Relaxed structures: Hg2SbI2

In Hg2SbI2, every Sb atom was replaced by P or As. Each began in the structure of Hg2SbI2, and the atoms and the lattice relaxed within its symmetry.

Hg2SbI2 (P-1), relaxed in rVV10 (our DFT code):
{"group": "P-1", "cell": {"a": 7.248, "b": 7.619, "c": 7.837, "alpha": 78.29, "beta": 62.99, "gamma": 71.16}, "sites": [["Hg", "2i", 0.1257, 0.0916, 0.1788], ["Hg", "2i", 0.3575, 0.2975, 0.6291], ["I", "2i", 0.1185, 0.7289, 0.371], ["I", "2i", 0.4096, 0.8267, 0.7496], ["Sb", "2i", 0.2187, 0.4232, 0.9855]]}

Hg2SbI2 (P-1), relaxed in vdW-DF3-opt1 (Quantum ESPRESSO):
{"group": "P-1", "cell": {"a": 7.167, "b": 7.526, "c": 7.733, "alpha": 77.74, "beta": 62.55, "gamma": 70.4}, "sites": [["Hg", "2i", 0.1212, 0.092, 0.1801], ["Hg", "2i", 0.3575, 0.2942, 0.632], ["I", "2i", 0.1152, 0.7304, 0.3708], ["I", "2i", 0.4098, 0.8246, 0.7473], ["Sb", "2i", 0.2184, 0.4207, 0.9865]]}

Hg2SbI2 (P-1), relaxed in r2SCAN+D3(BJ)-ATM (our DFT code):
{"group": "P-1", "cell": {"a": 7.349, "b": 7.69, "c": 7.839, "alpha": 83.65, "beta": 62.14, "gamma": 69.23}, "sites": [["Hg", "2i", 0.0043, 0.7164, 0.6401], ["Hg", "2i", 0.2955, 0.0953, 0.8167], ["I", "2i", 0.1547, 0.8155, 0.2616], ["I", "2i", 0.4789, 0.7406, 0.6356], ["Sb", "2i", 0.2002, 0.4107, 0.0123]]}

Hg2SbI2 (P-1), relaxed in HSE06+D3(BJ) (our DFT code):
{"group": "P-1", "cell": {"a": 7.082, "b": 7.502, "c": 7.68, "alpha": 77.53, "beta": 62.57, "gamma": 69.77}, "sites": [["Hg", "2i", 0.117, 0.0918, 0.1833], ["Hg", "2i", 0.3546, 0.2866, 0.635], ["I", "2i", 0.1149, 0.7328, 0.3699], ["I", "2i", 0.4104, 0.8225, 0.7446], ["Sb", "2i", 0.2185, 0.4145, 0.986]]}

Hg2SbI2 (P-1), relaxed in LDA (CP2K):
{"group": "P-1", "cell": {"a": 6.97, "b": 7.404, "c": 7.615, "alpha": 78.51, "beta": 62.84, "gamma": 71.51}, "sites": [["Hg", "2i", 0.1126, 0.0968, 0.1853], ["Hg", "2i", 0.3465, 0.2908, 0.6282], ["I", "2i", 0.1177, 0.7306, 0.3766], ["I", "2i", 0.4058, 0.8346, 0.7533], ["Sb", "2i", 0.2217, 0.421, 0.9807]]}

Hg2PI2 (P-1), relaxed in rVV10 (our DFT code):
{"group": "P-1", "cell": {"a": 7.11, "b": 7.394, "c": 7.558, "alpha": 78.73, "beta": 62.66, "gamma": 70.57}, "sites": [["Hg", "2i", 0.0982, 0.126, 0.1861], ["Hg", "2i", 0.3298, 0.2921, 0.6557], ["I", "2i", 0.1498, 0.7421, 0.3414], ["I", "2i", 0.4395, 0.8034, 0.7444], ["P", "2i", 0.1704, 0.4276, 0.9878]]}

Hg2PI2 (P-1), relaxed in HSE06+D3(BJ) (our DFT code):
{"group": "P-1", "cell": {"a": 6.952, "b": 7.255, "c": 7.368, "alpha": 78.4, "beta": 62.66, "gamma": 70.03}, "sites": [["Hg", "2i", 0.0928, 0.125, 0.1879], ["Hg", "2i", 0.3316, 0.288, 0.6587], ["I", "2i", 0.1441, 0.7447, 0.341], ["I", "2i", 0.4386, 0.8003, 0.7402], ["P", "2i", 0.1705, 0.4225, 0.99]]}

Hg2PI2 (P-1), relaxed in LDA (CP2K):
{"group": "P-1", "cell": {"a": 6.836, "b": 7.15, "c": 7.352, "alpha": 79.28, "beta": 62.87, "gamma": 71.23}, "sites": [["Hg", "2i", 0.0848, 0.1327, 0.198], ["Hg", "2i", 0.3256, 0.2793, 0.6621], ["I", "2i", 0.1482, 0.7405, 0.3447], ["I", "2i", 0.4345, 0.8082, 0.7455], ["P", "2i", 0.1731, 0.4271, 0.9882]]}

Hg2AsI2 (P-1), relaxed in rVV10 (our DFT code):
{"group": "P-1", "cell": {"a": 7.151, "b": 7.461, "c": 7.652, "alpha": 78.61, "beta": 62.9, "gamma": 71.01}, "sites": [["As", "2i", 0.1907, 0.427, 0.987], ["Hg", "2i", 0.1106, 0.1128, 0.1826], ["Hg", "2i", 0.3424, 0.2936, 0.6459], ["I", "2i", 0.1366, 0.7363, 0.3525], ["I", "2i", 0.4288, 0.8105, 0.7471]]}

Hg2AsI2 (P-1), relaxed in vdW-DF3-opt1 (Quantum ESPRESSO):
{"group": "P-1", "cell": {"a": 7.058, "b": 7.366, "c": 7.54, "alpha": 78.25, "beta": 62.62, "gamma": 70.54}, "sites": [["As", "2i", 0.1911, 0.4258, 0.9885], ["Hg", "2i", 0.1064, 0.1132, 0.1835], ["Hg", "2i", 0.3433, 0.2919, 0.6481], ["I", "2i", 0.1329, 0.7379, 0.3522], ["I", "2i", 0.4282, 0.8091, 0.7448]]}

Hg2AsI2 (P-1), relaxed in r2SCAN+D3(BJ)-ATM (our DFT code):
{"group": "P-1", "cell": {"a": 7.217, "b": 7.529, "c": 7.617, "alpha": 77.73, "beta": 62.17, "gamma": 69.39}, "sites": [["As", "2i", 0.185, 0.4183, 0.9901], ["Hg", "2i", 0.1007, 0.1165, 0.1827], ["Hg", "2i", 0.3403, 0.2887, 0.654], ["I", "2i", 0.1329, 0.7491, 0.3449], ["I", "2i", 0.4344, 0.8017, 0.7355]]}

Hg2AsI2 (P-1), relaxed in HSE06+D3(BJ) (our DFT code):
{"group": "P-1", "cell": {"a": 6.99, "b": 7.345, "c": 7.469, "alpha": 78.05, "beta": 62.68, "gamma": 69.94}, "sites": [["As", "2i", 0.1896, 0.4205, 0.989], ["Hg", "2i", 0.1024, 0.1135, 0.1859], ["Hg", "2i", 0.3414, 0.2864, 0.6508], ["I", "2i", 0.133, 0.7404, 0.3507], ["I", "2i", 0.4294, 0.8069, 0.7423]]}

Hg2AsI2 (P-1), relaxed in LDA (CP2K):
{"group": "P-1", "cell": {"a": 6.878, "b": 7.221, "c": 7.441, "alpha": 79.04, "beta": 62.98, "gamma": 71.43}, "sites": [["As", "2i", 0.1925, 0.4273, 0.9865], ["Hg", "2i", 0.0968, 0.1201, 0.1926], ["Hg", "2i", 0.3362, 0.2831, 0.6511], ["I", "2i", 0.1358, 0.7362, 0.355], ["I", "2i", 0.4248, 0.815, 0.7482]]}

Hg2AsI2 (P-1), held on the lattice of Hg2SbI2, relaxed in r2SCAN+D3(BJ) (our DFT code):
{"group": "P-1", "cell": {"a": 7.308, "b": 7.66, "c": 7.816, "alpha": 83.76, "beta": 62.21, "gamma": 69.28}, "sites": [["As", "2i", 0.1727, 0.4164, 0.0108], ["Hg", "2i", 0.0026, 0.712, 0.6624], ["Hg", "2i", 0.2791, 0.1203, 0.8186], ["I", "2i", 0.1636, 0.792, 0.2805], ["I", "2i", 0.4695, 0.7583, 0.6632]]}

Hg2AsI2 (P-1), held on the lattice of Hg2SbI2, relaxed in rVV10 (our DFT code):
{"group": "P-1", "cell": {"a": 7.248, "b": 7.618, "c": 7.837, "alpha": 78.29, "beta": 62.99, "gamma": 71.17}, "sites": [["As", "2i", 0.1885, 0.4247, 0.9868], ["Hg", "2i", 0.1046, 0.1195, 0.186], ["Hg", "2i", 0.3359, 0.2873, 0.6567], ["I", "2i", 0.1384, 0.7473, 0.3428], ["I", "2i", 0.4396, 0.8006, 0.7318]]}

Hg2AsI2 (P-1), held on the lattice of Hg2SbI2, relaxed in HSE06+D3(BJ) (our DFT code):
{"group": "P-1", "cell": {"a": 7.082, "b": 7.503, "c": 7.679, "alpha": 77.53, "beta": 62.59, "gamma": 69.77}, "sites": [["As", "2i", 0.1881, 0.4174, 0.988], ["Hg", "2i", 0.0979, 0.1182, 0.186], ["Hg", "2i", 0.3354, 0.2829, 0.6601], ["I", "2i", 0.1329, 0.751, 0.3426], ["I", "2i", 0.4397, 0.7975, 0.7263]]}

Hg2AsI2 (P-1), held on the lattice of Hg2SbI2, relaxed in LDA (CP2K):
{"group": "P-1", "cell": {"a": 6.97, "b": 7.404, "c": 7.618, "alpha": 78.49, "beta": 62.8, "gamma": 71.48}, "sites": [["As", "2i", 0.1898, 0.4236, 0.9873], ["Hg", "2i", 0.0816, 0.1331, 0.2063], ["Hg", "2i", 0.3263, 0.2651, 0.67], ["I", "2i", 0.1357, 0.75, 0.3444], ["I", "2i", 0.4351, 0.8047, 0.7306]]}
